Crystal record: RaI4 (P-1)

The starting structure is a guess, made by putting other elements into another crystal's structure, with its cell estimated from like compounds, by learned potentials and a fit to DFT's volumes.

Method
VASP relaxed the cell in r2SCAN, with PBE PAW potentials (I, Ra_sv), a 450 eV cutoff, Gaussian smearing of 0.02 eV. That geometry also served for the hybrid HSE06 (VASP). A copy was also relaxed with PBEsol (VASP).

Computing times, on virtual CPUs of a shared Intel Xeon server
Method | k-points | One run
r2SCAN (VASP) | 5×3×3 | 6.7 min on 6 CPUs
PBEsol (VASP) | 5×3×3 | 4.2 min on 2 CPUs
SCAN+rVV10 (VASP) | 5×3×3 | 6.1 min on 4 CPUs
MS2 (VASP) | 5×3×3 | 13 min on 2 CPUs
r2SCANh (VASP) | 3×2×2 | 3.3 min on 16 CPUs
HSE06 (VASP) | 3×2×2 | 4.4 min on 16 CPUs
One run is the wall time to compute the 10-atom cell from scratch, at fixed geometry with those k-points, plus any analysis of its bands, orbitals and charges, which differs between methods. Semilocal runs correct the energies, forces and stresses of HSE06 (VASP) for a coarse k-mesh, and a single run's time leaves them out.

Spin-orbit coupling is left out of the properties listed below, though the crystal holds I and Ra. The formation energy's elemental references include the I2 molecule. The HSE06 k-mesh is coarse, which can put its gap about 0.05 eV off.

Properties
Property | r2SCAN | HSE06 | PBEsol
Band gap (eV) | 1.80 | 2.42 | 1.40
Formation energy (eV/atom) | −1.405 | n/a | −1.298
Volume per atom (Å³) | 46.15 | n/a | 42.54
Harmonic-mean electron mass (m_e) | n/a | n/a | 0.469
Harmonic-mean hole mass (m_e) | n/a | n/a | 0.99

In r2SCAN the gap is nearly direct; the valence edge is mainly I p; the conduction edge is mainly I p.

Stability
At 0 K, the machine-learned potential PET-MAD-S 1.6 finds a vibration that is very soft or unstable.

Structure
The crystal is triclinic (P-1). Its primitive cell in extended XYZ format, in Å:
10
Lattice="5.9491 0.1123 -0.0153 -0.3085 8.826 0.2012 -0.8926 -3.3694 8.7098" pbc="T T T"
I 0.302 6.89 0.171
I 4.446 -1.321 8.725
I 0.91 4.044 3.432
I 3.838 1.525 5.464
I 1.043 -1.818 6.098
I 3.705 7.386 2.798
I 1.578 2.583 7.351
I 3.17 2.986 1.545
Ra 1.008 0.427 3.265
Ra 3.74 5.142 5.631